Relaxed structures from a DFT study of an O vacancy holding one H in amorphous InGaZnO4 (cooled at 270 K/ps)

They can include metastable forms and reference structures, such as a clean host or a free molecule. Learned potentials proposed many of the starting structures, and made any amorphous part.

A periodic cell (24 Ga, 1 H, 24 In, 95 O and 24 Zn atoms, charge -1), relaxed in r2SCAN:
168
Lattice="12.8664 0 0 0 12.8664 0 0 0 12.8664" pbc="T T T"
O 3.963 6.635 0.038
Zn 2.385 5.622 0.119
O 1.007 11.451 0.081
O 0.798 6.697 0.333
O 6.602 6.84 0.521
O 11.899 4.561 0.638
Zn 8.306 5.636 0.624
Zn 9.646 10.69 0.598
Ga 11.859 6.487 0.942
Ga 3.274 9.205 1.037
Zn 8.834 2.934 1.069
H 9.172 6.888 1.117
Zn 7.967 8.171 1.086
Zn 3.637 12.662 1.132
Zn 10.598 0.556 1.195
O 4.975 1.182 1.175
O 8.153 11.702 1.226
O 4.034 10.865 1.329
In 3.518 2.754 1.44
Ga 0.186 3.34 1.393
O 5.218 4.052 1.427
O 1.934 4.206 1.442
O 12.37 1.544 1.465
In 0.165 10.21 1.542
O 2.196 1.084 1.723
O 7.727 1.507 1.756
Zn 5.037 6.436 1.835
O 1.724 8.917 2.047
O 10.946 10.035 2.057
O 8.823 4.473 2.205
Zn 6.091 2.256 2.324
O 4.404 8.382 2.26
O 11.584 7.054 2.685
Zn 7.889 12.655 2.91
O 10.15 0.131 3.026
O 8.169 8.613 2.985
In 4.98 10.329 3.15
O 0.324 11.683 3.136
In 0.713 0.977 3.232
O 3.621 5.874 3.166
Ga 2.075 4.687 3.317
O 0.447 3.345 3.38
O 6.483 6.241 3.419
In 10.221 8.559 3.418
Zn 11.226 11.482 3.432
Ga 7.646 4.767 3.504
O 6.093 11.975 3.584
O 3.344 3.268 3.731
In 2.657 7.795 3.672
O 6.374 3.385 3.812
O 1.15 6.207 3.784
Zn 4.85 4.687 4.112
Ga 6.952 7.887 4.189
Ga 12.294 6.678 4.428
O 3.208 10.16 4.357
Zn 1.76 11.312 4.5
O 8.018 0.702 4.712
O 5.718 9.113 4.71
O 2.155 0.469 4.781
O 10.711 10.229 4.825
In 10.052 1.167 4.876
O 12.224 1.178 4.873
O 10.43 7.179 4.997
Zn 3.553 1.847 5.092
O 10.507 3.173 5.147
Ga 12.408 3.286 5.078
O 0.046 8.364 5.121
Zn 7.078 2.359 5.281
O 8.134 4.755 5.251
O 12.351 5.128 5.606
In 6.366 12.257 5.632
O 5.43 1.31 5.719
O 3.043 7.737 5.727
O 7.603 7.492 5.902
O 5.398 5.035 5.977
Ga 12.104 9.815 6.085
O 7.769 10.823 6.065
O 0.542 11.271 6.143
In 4.154 9.46 6.193
Zn 9.572 11.186 6.198
O 0.898 2.752 6.35
In 0.769 0.605 6.414
Ga 9.404 3.991 6.461
Ga 7.055 5.795 6.487
Zn 1.361 7.829 6.547
Ga 9.631 7.204 6.624
O 9.858 0.3 6.862
O 3.552 2.622 6.944
O 8.172 2.649 6.909
O 4.779 11.469 6.882
Ga 4.491 4.27 7.33
Ga 12.294 5.294 7.446
O 8.785 5.644 7.381
In 7.394 9.311 7.362
O 11.01 10.722 7.409
O 0.198 9.143 7.648
O 9.301 8.655 7.66
In 5.295 1.493 7.804
O 10.767 3.954 7.808
O 11.057 6.67 7.84
O 5.48 8.803 7.761
Ga 8.59 1.186 7.947
Ga 1.92 3.24 7.861
O 0.779 6.568 7.902
O 2.816 9.921 7.865
O 7.021 0.209 8.048
Ga 1.134 10.734 7.995
O 2.945 4.8 8.079
O 1.951 12.501 8.06
O 12.41 1.104 8.21
Zn 11.168 12.477 8.192
O 6.272 6.078 8.282
Ga 3.784 11.67 8.469
O 5.615 3.424 8.555
O 0.322 4.076 8.642
Ga 11.816 2.781 8.767
Ga 5.408 7.526 9.028
Zn 9.925 10.021 9.04
In 12.268 7.839 9.121
O 4.42 0.412 9.248
In 9.706 5.68 9.362
In 2.052 6.01 9.449
O 7.907 10.202 9.364
O 2.099 2.285 9.515
Ga 6.618 4.685 9.463
O 3.686 7.275 9.535
Zn 1.131 0.594 9.555
O 9.146 1.329 9.682
O 8.316 4.17 9.679
Zn 7.05 11.902 9.659
In 2.813 9.11 9.886
O 1.041 10.629 9.934
O 10.679 11.772 9.916
O 3.865 10.852 10.162
O 11.114 9.079 10.302
O 11.569 5.957 10.406
O 1.144 7.761 10.376
O 11.343 2.8 10.535
O 8.924 7.12 10.634
O 6.04 8.076 10.682
Zn 7.887 8.79 10.786
Zn 8.447 2.719 10.943
O 12.823 0.251 11.002
In 10.705 0.721 11.036
O 5.653 5.204 10.951
Ga 2.304 3.085 11.145
O 1.744 4.877 11.155
In 12.199 10.906 11.219
In 4.805 0.799 11.266
In 12.42 4.369 11.43
O 6.378 12.214 11.402
O 6.59 1.98 11.509
Zn 2.484 11.238 11.567
Ga 5.484 6.823 11.901
In 10.506 7.711 11.93
O 2.98 0.184 12.044
O 3.877 2.83 12.009
Ga 1.011 8.177 12.189
O 2.621 9.165 12.169
O 0.871 2.733 12.325
In 5.895 3.724 12.397
O 8.03 4.044 12.494
O 8.877 9.147 12.523
O 9.472 1.504 12.602
O 12.453 9.245 12.578
O 10.938 12.007 12.707
In 7.483 0.348 12.85
In 0.914 0.654 12.842

A periodic cell (24 Ga, 1 H, 24 In, 95 O and 24 Zn atoms, charge -1), relaxed in HSE06:
168
Lattice="12.8664 0 0 0 12.8664 0 0 0 12.8664" pbc="T T T"
O 3.979 6.592 0.029
Zn 2.373 5.625 0.11
O 1.033 11.472 0.107
O 0.813 6.732 0.345
O 6.604 6.846 0.52
O 11.928 4.576 0.624
Zn 8.282 5.617 0.632
Zn 9.663 10.681 0.595
Ga 11.875 6.5 0.938
Zn 8.813 2.928 1.059
H 9.192 6.867 1.098
Zn 7.983 8.159 1.09
Ga 3.242 9.243 1.058
Zn 3.625 12.672 1.138
Zn 10.602 0.543 1.193
O 4.944 1.196 1.211
O 8.185 11.72 1.212
In 3.51 2.754 1.438
Ga 0.191 3.339 1.388
O 5.22 4.025 1.413
O 1.936 4.202 1.442
O 4.034 10.877 1.355
O 12.371 1.552 1.456
In 0.163 10.234 1.537
O 2.175 1.101 1.724
O 7.711 1.497 1.736
Zn 5.027 6.456 1.831
O 1.709 8.955 2.082
O 10.961 10.026 2.069
O 8.8 4.459 2.208
Zn 6.097 2.285 2.311
O 4.362 8.388 2.262
O 11.582 7.046 2.685
Zn 7.881 12.653 2.902
O 10.167 0.138 3.036
O 8.193 8.59 2.992
O 0.321 11.697 3.134
In 0.699 0.982 3.229
O 3.618 5.872 3.163
In 4.964 10.327 3.165
Ga 2.076 4.684 3.312
O 0.442 3.346 3.376
O 6.486 6.243 3.419
In 10.235 8.554 3.424
Zn 11.229 11.478 3.437
Ga 7.643 4.768 3.519
O 6.11 11.941 3.595
O 3.34 3.276 3.736
In 2.653 7.778 3.66
O 6.377 3.389 3.825
O 1.153 6.204 3.789
Zn 4.851 4.693 4.118
Ga 6.961 7.883 4.191
Ga 12.292 6.673 4.427
O 3.232 10.213 4.388
Zn 1.755 11.328 4.504
O 8.022 0.697 4.707
O 5.715 9.1 4.695
O 2.134 0.485 4.783
O 10.708 10.227 4.829
In 10.048 1.174 4.871
O 12.222 1.184 4.871
O 10.428 7.176 4.995
Zn 3.538 1.856 5.102
O 10.51 3.168 5.149
Ga 12.41 3.284 5.076
O 0.021 8.355 5.138
Zn 7.07 2.338 5.281
O 8.141 4.766 5.259
O 12.353 5.125 5.606
In 6.353 12.247 5.626
O 5.428 1.29 5.744
O 3.026 7.771 5.702
O 7.601 7.489 5.903
O 5.397 5.044 5.988
Ga 12.095 9.817 6.095
O 7.751 10.841 6.116
In 4.162 9.461 6.192
Zn 9.563 11.183 6.189
O 0.529 11.273 6.151
In 0.755 0.605 6.409
O 0.9 2.743 6.351
Ga 9.405 3.989 6.461
Ga 7.057 5.798 6.491
Zn 1.35 7.83 6.542
Ga 9.631 7.197 6.621
O 9.848 0.3 6.848
O 3.558 2.631 6.948
O 8.178 2.645 6.901
O 4.788 11.459 6.896
Ga 4.494 4.271 7.335
Ga 12.292 5.295 7.445
O 8.789 5.645 7.384
In 7.399 9.306 7.374
O 10.998 10.722 7.41
O 9.297 8.649 7.647
O 5.492 8.787 7.748
O 0.19 9.148 7.657
In 5.3 1.491 7.817
O 10.769 3.952 7.8
O 11.06 6.67 7.843
Ga 8.592 1.189 7.944
Ga 1.921 3.243 7.857
O 0.781 6.568 7.907
O 2.814 9.918 7.862
Ga 1.137 10.73 7.992
O 7.023 0.234 8.094
O 2.952 4.795 8.095
O 1.942 12.495 8.054
O 12.401 1.102 8.2
Zn 11.144 12.482 8.189
O 6.27 6.074 8.285
O 5.627 3.422 8.543
Ga 3.774 11.672 8.464
O 0.32 4.073 8.618
Ga 11.818 2.783 8.758
Ga 5.399 7.521 9.023
Zn 9.936 10.007 9.038
In 12.273 7.832 9.119
O 4.408 0.415 9.246
In 9.709 5.684 9.359
In 2.055 6.017 9.446
O 7.915 10.187 9.37
Zn 1.119 0.604 9.543
O 2.085 2.294 9.511
Ga 6.622 4.683 9.458
O 3.673 7.292 9.518
O 9.188 1.348 9.664
O 8.32 4.186 9.689
Zn 7.058 11.884 9.667
In 2.803 9.117 9.881
O 1.042 10.63 9.935
O 10.689 11.779 9.924
O 3.855 10.847 10.151
O 11.13 9.069 10.298
O 11.57 5.933 10.39
O 1.146 7.766 10.374
O 11.378 2.788 10.531
O 8.946 7.123 10.625
O 6.04 8.05 10.677
Zn 7.883 8.776 10.794
Zn 8.441 2.713 10.932
O 12.833 0.247 11.01
In 10.72 0.723 11.036
O 5.667 5.188 10.952
Ga 2.301 3.087 11.139
O 1.731 4.876 11.139
In 12.201 10.914 11.208
In 4.807 0.785 11.257
In 12.417 4.363 11.424
O 6.383 12.219 11.408
O 6.579 1.966 11.509
Zn 2.482 11.241 11.566
Ga 5.493 6.804 11.901
In 10.506 7.711 11.924
O 2.996 0.181 12.047
O 3.872 2.825 11.997
Ga 1.006 8.196 12.18
O 2.622 9.166 12.182
O 0.879 2.734 12.323
In 5.88 3.704 12.385
O 8.008 4.026 12.491
O 8.887 9.138 12.527
O 9.474 1.487 12.589
O 12.47 9.282 12.571
O 10.954 12.002 12.702
In 7.499 0.342 12.839
In 0.921 0.662 12.841

A periodic cell (24 Ga, 24 In, 96 O and 24 Zn atoms), relaxed in r2SCAN:
168
Lattice="12.8664 0 0 0 12.8664 0 0 0 12.8664" pbc="T T T"
O 0.903 11.336 0.02
Zn 2.361 5.66 0.141
O 4.034 6.567 0.095
O 0.53 6.522 0.22
Zn 8.508 5.662 0.482
O 10.139 6.742 0.51
O 6.819 6.837 0.477
Zn 9.623 10.732 0.623
O 11.835 4.412 0.742
Zn 7.919 8.339 1.047
Ga 3.221 9.145 1.032
Zn 8.845 2.969 1.076
Zn 10.602 0.561 1.204
O 4.993 1.167 1.159
Ga 11.774 6.226 1.22
O 8.091 11.679 1.248
Zn 3.666 12.645 1.152
O 3.943 10.822 1.324
In 3.525 2.744 1.436
Ga 0.242 3.252 1.397
O 5.232 4.04 1.423
O 12.396 1.47 1.488
O 1.945 4.221 1.454
In 0.112 10.116 1.538
O 2.207 1.061 1.731
O 7.754 1.526 1.755
Zn 5.054 6.385 1.866
O 1.661 8.787 2.005
O 8.859 4.585 2.146
O 10.911 10.018 2.065
O 4.393 8.354 2.241
Zn 6.102 2.249 2.318
O 11.673 7.088 2.796
O 8.213 8.483 2.932
Zn 7.865 12.659 2.915
O 10.143 0.114 3.026
In 4.944 10.316 3.131
O 0.335 11.626 3.112
O 3.628 5.846 3.196
In 0.725 0.927 3.253
Ga 2.089 4.655 3.345
O 0.475 3.311 3.392
O 6.46 6.234 3.393
Zn 11.237 11.481 3.43
Ga 7.673 4.792 3.464
In 10.242 8.551 3.458
O 6.037 11.98 3.565
O 3.367 3.232 3.725
In 2.666 7.765 3.701
O 6.425 3.391 3.787
O 1.173 6.175 3.837
Zn 4.868 4.645 4.115
Ga 6.942 7.869 4.168
O 3.181 10.1 4.342
Ga 12.343 6.689 4.521
Zn 1.753 11.281 4.512
O 8.001 0.699 4.701
O 5.728 9.117 4.681
O 2.157 0.441 4.801
O 10.718 10.232 4.829
In 10.042 1.162 4.868
O 12.224 1.157 4.88
Zn 3.553 1.822 5.1
O 10.512 3.167 5.137
Ga 12.41 3.266 5.078
O 10.467 7.202 5.055
O 0.091 8.39 5.136
O 8.174 4.81 5.209
Zn 7.069 2.361 5.278
O 12.337 5.112 5.624
In 6.345 12.26 5.612
O 5.427 1.311 5.729
O 3.077 7.716 5.755
O 7.586 7.497 5.887
O 5.425 4.974 5.975
O 7.761 10.838 6.037
Ga 12.112 9.841 6.085
O 0.555 11.28 6.148
In 4.159 9.455 6.197
Zn 9.565 11.199 6.2
In 0.763 0.602 6.435
O 0.882 2.748 6.371
Ga 9.411 4.013 6.437
Ga 7.054 5.79 6.474
Ga 9.613 7.218 6.647
Zn 1.398 7.857 6.571
O 9.841 0.325 6.856
O 8.164 2.688 6.885
O 4.777 11.456 6.894
O 3.536 2.596 6.958
Ga 4.483 4.254 7.33
In 7.372 9.321 7.327
O 8.768 5.657 7.376
O 11.028 10.783 7.399
Ga 12.276 5.291 7.453
O 9.307 8.724 7.602
O 0.197 9.164 7.641
In 5.265 1.477 7.823
O 10.759 3.969 7.817
O 5.474 8.798 7.771
Ga 8.588 1.235 7.938
Ga 1.907 3.236 7.87
O 0.753 6.582 7.884
O 11.029 6.658 7.903
O 2.807 9.916 7.882
O 2.92 4.804 8.031
Ga 1.129 10.745 8.016
O 7.026 0.259 8.069
O 1.937 12.501 8.095
O 12.406 1.148 8.248
Zn 11.15 12.536 8.198
O 6.231 6.07 8.27
Ga 3.781 11.625 8.498
O 5.579 3.411 8.581
O 0.314 4.117 8.681
Ga 11.797 2.817 8.818
Ga 5.362 7.51 9.029
Zn 9.88 10.114 8.982
In 12.266 7.872 9.082
O 4.438 0.355 9.275
O 7.87 10.259 9.316
In 9.667 5.701 9.377
In 2.014 5.97 9.428
O 2.098 2.304 9.536
Ga 6.593 4.685 9.452
O 3.633 7.251 9.501
Zn 1.118 0.621 9.569
O 9.228 1.426 9.641
O 8.296 4.191 9.666
Zn 6.999 11.949 9.654
In 2.764 9.066 9.912
O 10.659 11.825 9.924
O 1.014 10.594 9.956
O 11.117 9.18 10.193
O 3.836 10.797 10.199
O 1.083 7.708 10.376
O 8.805 7.234 10.476
O 11.365 2.886 10.595
O 11.444 6.096 10.606
O 5.947 8.09 10.702
Zn 7.744 8.884 10.727
Zn 8.449 2.732 10.925
O 12.823 0.267 11.024
In 10.719 0.764 11.049
O 5.671 5.2 10.971
Ga 2.285 3.082 11.18
O 1.74 4.883 11.184
In 12.171 10.919 11.228
In 4.787 0.782 11.298
O 6.368 12.198 11.424
O 6.592 1.96 11.495
In 12.411 4.461 11.514
Zn 2.447 11.194 11.566
In 10.377 7.914 11.705
Ga 5.56 6.796 11.941
O 3.872 2.802 12.019
O 2.956 0.128 12.074
Ga 0.874 8.081 12.189
O 2.505 9.041 12.19
O 0.873 2.714 12.376
In 5.92 3.702 12.398
O 8.057 4.012 12.462
O 8.792 9.237 12.467
O 9.485 1.485 12.62
O 12.246 9.07 12.573
O 10.928 11.99 12.717
In 7.487 0.354 12.854
In 0.921 0.59 12.865

A periodic cell (24 Ga, 1 H, 24 In, 95 O and 24 Zn atoms, charge +1), relaxed in r2SCAN:
168
Lattice="12.8664 0 0 0 12.8664 0 0 0 12.8664" pbc="T T T"
In 7.435 0.346 0.018
O 3.888 6.925 0.047
Zn 2.504 5.595 0.092
O 0.814 6.628 0.238
O 6.706 6.916 0.324
Zn 9.606 10.714 0.586
O 11.989 4.597 0.838
Ga 3.329 9.057 0.935
Zn 8.729 2.956 1.047
Zn 7.781 8.34 1.029
Zn 3.608 12.623 1.073
Zn 10.598 0.589 1.165
O 4.952 1.16 1.233
Ga 0.258 3.228 1.348
O 4.916 4.412 1.292
O 4.003 10.796 1.259
O 8.063 11.64 1.27
O 1.965 4.176 1.401
O 12.37 1.487 1.469
In 3.595 2.745 1.523
In 0.152 10.172 1.522
Ga 12.581 6.228 1.647
O 2.185 1.074 1.698
O 7.698 1.507 1.777
Zn 4.962 6.39 1.831
O 1.715 8.817 1.942
O 10.921 10.057 2.044
O 4.432 8.353 2.279
O 8.97 4.343 2.421
H 9.655 5.024 2.354
O 11.301 6.995 2.693
Zn 6.046 1.405 2.816
O 8.112 8.5 2.899
Zn 8.118 12.653 2.906
O 10.162 0.15 3.022
In 4.942 10.442 3.095
O 0.337 11.651 3.109
In 0.728 0.948 3.233
Ga 2.002 4.64 3.268
O 3.431 5.892 3.314
O 0.764 6.106 3.254
O 6.391 6.21 3.349
O 0.483 3.297 3.385
In 10.13 8.637 3.416
Zn 11.257 11.503 3.415
Ga 7.485 4.706 3.453
O 5.931 12.257 3.533
O 6.288 3.27 3.607
In 2.657 7.895 3.633
O 3.314 3.233 3.721
Zn 4.767 4.612 4.076
Ga 6.853 7.879 4.134
O 3.169 10.168 4.285
Ga 12.134 6.712 4.463
Zn 1.729 11.322 4.529
O 5.722 9.229 4.628
O 8.001 0.77 4.665
O 2.131 0.46 4.809
O 10.674 10.26 4.804
In 10.05 1.219 4.881
O 12.207 1.192 4.859
O 10.343 7.251 5.033
Zn 3.51 1.842 5.122
Ga 12.423 3.291 5.072
O 0.027 8.344 5.057
O 10.523 3.231 5.166
O 8.005 4.642 5.208
Zn 7.062 2.493 5.274
O 12.42 5.179 5.578
In 6.35 12.331 5.628
O 5.436 1.39 5.699
O 2.976 7.766 5.671
O 7.506 7.471 5.839
O 5.357 4.961 5.925
O 7.732 10.847 5.964
In 4.109 9.5 6.136
Ga 12.051 9.826 6.059
O 0.481 11.284 6.129
Zn 9.53 11.239 6.176
In 0.722 0.627 6.428
O 0.872 2.771 6.359
Ga 6.984 5.776 6.445
Ga 9.375 4.003 6.459
Zn 1.325 7.859 6.548
Ga 9.544 7.224 6.654
O 9.834 0.316 6.837
O 4.736 11.501 6.833
O 8.16 2.664 6.922
O 3.515 2.605 6.964
Ga 4.446 4.272 7.319
O 8.721 5.63 7.331
In 7.321 9.375 7.311
Ga 12.282 5.322 7.429
O 10.935 10.72 7.395
O 0.13 9.152 7.599
O 9.17 8.625 7.722
O 5.418 8.797 7.668
In 5.272 1.513 7.801
O 10.732 4.005 7.843
O 2.753 9.921 7.805
Ga 8.573 1.193 7.941
Ga 1.889 3.246 7.874
O 0.731 6.609 7.896
O 11.002 6.675 7.861
O 6.999 0.219 8.015
O 2.89 4.828 8.022
Ga 1.077 10.744 7.977
O 1.901 12.509 8.057
O 12.355 1.152 8.226
O 6.178 6.058 8.235
Zn 11.141 12.49 8.183
Ga 3.737 11.682 8.433
O 5.548 3.436 8.581
O 0.298 4.127 8.65
Ga 11.791 2.834 8.831
Ga 5.339 7.539 8.952
Zn 9.846 10.075 9.026
In 12.216 7.893 9.112
O 4.424 0.393 9.233
In 9.715 5.634 9.328
O 7.825 10.254 9.322
In 1.994 5.99 9.435
Zn 1.08 0.614 9.548
O 2.061 2.299 9.528
Ga 6.531 4.71 9.467
O 3.645 7.254 9.542
O 9.147 1.399 9.659
Zn 6.953 11.938 9.656
O 8.239 4.247 9.774
In 2.754 9.097 9.832
O 0.955 10.596 9.9
O 10.632 11.799 9.905
O 3.81 10.836 10.103
O 11.003 9.085 10.29
O 1.086 7.745 10.352
O 11.316 2.906 10.598
O 11.46 6.073 10.57
O 5.98 8.132 10.592
O 8.75 7.02 10.679
Zn 7.802 8.869 10.745
Zn 8.375 2.707 10.945
O 12.774 0.272 10.995
In 10.672 0.761 11.028
O 5.682 5.259 11.03
In 4.757 0.83 11.248
Ga 2.27 3.074 11.173
O 1.766 4.88 11.18
In 12.131 10.908 11.218
O 6.329 12.245 11.417
Zn 2.436 11.207 11.522
O 6.558 2.012 11.563
In 12.385 4.478 11.556
Ga 5.383 6.938 11.849
O 2.937 0.135 12.03
O 3.861 2.775 12.006
In 10.481 7.773 11.964
Zn 8.128 5.922 12.142
O 2.534 9.198 12.114
Ga 0.959 8.169 12.155
O 0.815 2.727 12.333
In 5.852 3.726 12.491
O 8.79 9.182 12.487
O 9.42 1.518 12.603
O 7.993 4.095 12.55
O 12.318 9.112 12.591
O 10.864 12.018 12.686
In 0.899 0.612 12.823
O 0.876 11.389 12.86

A periodic cell (24 Ga, 1 H, 24 In, 95 O and 24 Zn atoms, charge +1), relaxed in HSE06:
168
Lattice="12.8664 0 0 0 12.8664 0 0 0 12.8664" pbc="T T T"
In 7.448 0.354 0.012
O 3.934 6.816 0.018
O 0.927 11.421 0.029
Zn 2.476 5.597 0.065
O 0.84 6.682 0.28
O 6.745 6.896 0.305
Zn 9.609 10.707 0.568
O 12.02 4.596 0.798
Zn 8.715 2.964 1.032
Zn 7.804 8.323 1.023
Ga 3.285 9.17 0.983
Zn 3.59 12.672 1.083
Zn 10.6 0.572 1.172
O 4.93 1.193 1.273
Ga 0.27 3.224 1.335
O 4.966 4.372 1.314
O 4.008 10.858 1.313
O 8.094 11.675 1.254
O 1.968 4.175 1.394
O 12.368 1.491 1.456
In 3.596 2.771 1.531
In 0.138 10.211 1.517
Ga 12.556 6.232 1.628
O 2.161 1.118 1.699
O 7.694 1.513 1.764
Zn 4.936 6.38 1.803
O 1.703 8.894 2.002
O 10.923 10.051 2.058
O 4.399 8.376 2.245
O 8.936 4.358 2.416
H 9.608 5.044 2.352
O 11.298 6.991 2.7
Zn 6.055 1.432 2.818
O 8.126 8.486 2.901
Zn 8.12 12.666 2.904
O 10.166 0.15 3.042
In 4.947 10.465 3.124
O 0.326 11.671 3.111
In 0.71 0.959 3.229
O 0.731 6.082 3.242
Ga 1.987 4.652 3.253
O 3.412 5.912 3.298
O 6.378 6.21 3.344
O 0.472 3.287 3.377
In 10.138 8.625 3.415
Zn 11.25 11.491 3.433
Ga 7.462 4.703 3.465
O 5.959 12.25 3.549
O 6.276 3.271 3.639
In 2.695 7.918 3.625
O 3.297 3.262 3.727
Zn 4.75 4.636 4.085
Ga 6.86 7.871 4.129
O 3.193 10.203 4.311
Ga 12.124 6.697 4.461
Zn 1.722 11.33 4.525
O 5.708 9.206 4.604
O 8.003 0.782 4.67
O 2.11 0.471 4.802
O 10.672 10.241 4.814
In 10.044 1.222 4.891
O 12.199 1.186 4.862
O 10.326 7.233 5.016
Zn 3.481 1.863 5.13
Ga 12.425 3.285 5.072
O 12.858 8.322 5.094
O 10.523 3.222 5.168
O 7.994 4.637 5.214
Zn 7.055 2.487 5.294
O 12.416 5.169 5.583
In 6.347 12.337 5.635
O 5.427 1.377 5.722
O 2.957 7.801 5.656
O 7.501 7.462 5.83
O 5.341 4.98 5.933
O 7.711 10.86 5.999
In 4.116 9.502 6.146
Ga 12.044 9.813 6.084
O 0.476 11.27 6.136
Zn 9.523 11.216 6.178
In 0.71 0.614 6.42
O 0.879 2.749 6.35
Ga 6.98 5.778 6.443
Ga 9.373 4.001 6.458
Ga 9.541 7.22 6.64
Zn 1.309 7.852 6.553
O 9.816 0.304 6.833
O 4.744 11.493 6.848
O 8.176 2.657 6.924
O 3.517 2.617 6.967
Ga 4.448 4.276 7.329
O 8.723 5.632 7.32
In 7.325 9.379 7.33
Ga 12.271 5.32 7.433
O 10.931 10.714 7.401
O 0.124 9.147 7.632
O 9.172 8.637 7.683
O 5.436 8.778 7.652
In 5.263 1.511 7.809
O 10.731 4.001 7.833
O 11 6.683 7.841
O 2.759 9.923 7.811
Ga 8.568 1.189 7.945
Ga 1.886 3.245 7.869
O 0.727 6.598 7.911
O 6.99 0.236 8.046
Ga 1.081 10.731 7.982
O 2.899 4.814 8.056
O 1.886 12.5 8.051
O 12.342 1.141 8.21
O 6.178 6.047 8.232
Zn 11.115 12.485 8.188
Ga 3.727 11.685 8.433
O 5.572 3.43 8.554
O 0.293 4.105 8.614
Ga 11.788 2.827 8.81
Ga 5.333 7.526 8.941
Zn 9.871 10.039 9.04
In 12.213 7.857 9.136
O 4.402 0.405 9.233
In 9.711 5.64 9.312
O 7.84 10.239 9.323
In 1.997 5.999 9.437
Zn 1.063 0.622 9.536
O 2.047 2.301 9.525
Ga 6.555 4.7 9.454
O 3.623 7.278 9.488
O 9.16 1.371 9.66
O 8.258 4.227 9.74
Zn 6.976 11.922 9.67
In 2.755 9.105 9.839
O 0.971 10.603 9.914
O 10.652 11.786 9.919
O 3.805 10.835 10.099
O 11.014 9.046 10.316
O 1.1 7.756 10.364
O 11.501 5.994 10.464
O 11.339 2.865 10.581
O 8.744 6.999 10.636
O 5.97 8.104 10.579
Zn 7.803 8.834 10.742
Zn 8.376 2.699 10.929
O 12.782 0.261 11.003
In 10.683 0.744 11.033
O 5.688 5.229 11.002
In 4.762 0.844 11.238
Ga 2.272 3.077 11.163
O 1.731 4.875 11.158
In 12.144 10.902 11.217
O 6.333 12.274 11.418
In 12.37 4.45 11.526
Zn 2.441 11.225 11.518
O 6.552 2.015 11.578
Ga 5.424 6.897 11.842
O 2.959 0.153 12.032
O 3.864 2.79 11.99
In 10.464 7.735 12.035
O 2.561 9.193 12.143
Zn 8.222 5.929 12.18
Ga 0.966 8.193 12.159
O 0.823 2.724 12.323
In 5.859 3.737 12.481
O 8.003 4.088 12.521
O 8.757 9.205 12.476
O 9.429 1.497 12.598
O 12.365 9.18 12.588
O 10.891 12.007 12.691
In 0.906 0.625 12.82
